Relaxed structures from a DFT study of gaseous Fe(CO)3(N2); name: tricarbonyl(dinitrogen)iron

They can include metastable forms and fragments. An ion may have rearranged or come apart. Learned potentials proposed many of the starting structures.

The neutral form of Fe(CO)3(N2) (3 C, 1 Fe, 2 N and 3 O atoms, triplet), relaxed in ωB97X-D3(BJ):
9
pbc="F F F"
Fe 0.257 0.129 0.131
C 0.009 -1.496 -0.701
O -0.184 -2.477 -1.249
C -1.523 0.579 0.273
O -2.633 0.839 0.306
C 0.683 1.139 -1.35
O 0.898 1.742 -2.293
N 1.032 -0.152 1.944
N 1.461 -0.304 2.939

The cation of Fe(CO)3(N2) (3 C, 1 Fe, 2 N and 3 O atoms, charge +1, quartet), relaxed in ωB97X-D3(BJ):
9
pbc="F F F"
Fe -0.002 0.024 0.036
C 1.281 1.583 -0.115
O 1.987 2.449 -0.185
C -1.904 0.69 0.229
O -2.952 1.065 0.345
C 0.502 -1.157 1.603
O 0.778 -1.799 2.477
N 0.124 -1.13 -1.739
N 0.185 -1.724 -2.651

The anion of Fe(CO)3(N2) (3 C, 1 Fe, 2 N and 3 O atoms, charge -1, doublet), relaxed in ωB97X-D3(BJ):
9
pbc="F F F"
Fe 0.259 -0.071 0.02
C -0.06 -1.655 -0.701
O -0.335 -2.653 -1.232
C -1.428 0.44 0.224
O -2.534 0.771 0.328
C 0.735 1.168 -1.149
O 0.965 1.966 -1.964
N 0.983 -0.004 1.727
N 1.414 0.038 2.748

The neutral form of Fe(CO)2(N2) (2 C, 1 Fe, 2 N and 2 O atoms, triplet), relaxed in ωB97X-D3(BJ):
7
pbc="F F F"
Fe 0.103 -0.03 0.335
C -0.482 0.06 -1.386
O -0.811 0.15 -2.479
C 1.488 1.147 0.217
O 2.338 1.896 0.071
N -1.001 -1.262 1.341
N -1.635 -1.961 1.901

The cation of Fe(CO)2(N2) (2 C, 1 Fe, 2 N and 2 O atoms, charge +1, quartet), relaxed in ωB97X-D3(BJ):
7
pbc="F F F"
Fe 0.045 0.318 -0.526
C -0.531 -1.203 -1.654
O -0.854 -2.061 -2.296
C 0.652 2.058 0.182
O 0.998 3.046 0.578
N -0.117 -0.808 1.386
N -0.193 -1.35 2.329

The anion of Fe(CO)2(N2) (2 C, 1 Fe, 2 N and 2 O atoms, charge -1, doublet), relaxed in ωB97X-D3(BJ):
7
pbc="F F F"
Fe -0.111 0.029 -0.001
C 0.823 -0.364 1.444
O 1.519 -0.642 2.343
C 0.907 -0.175 -1.429
O 1.654 -0.335 -2.315
N -1.861 0.575 -0.016
N -2.931 0.912 -0.026
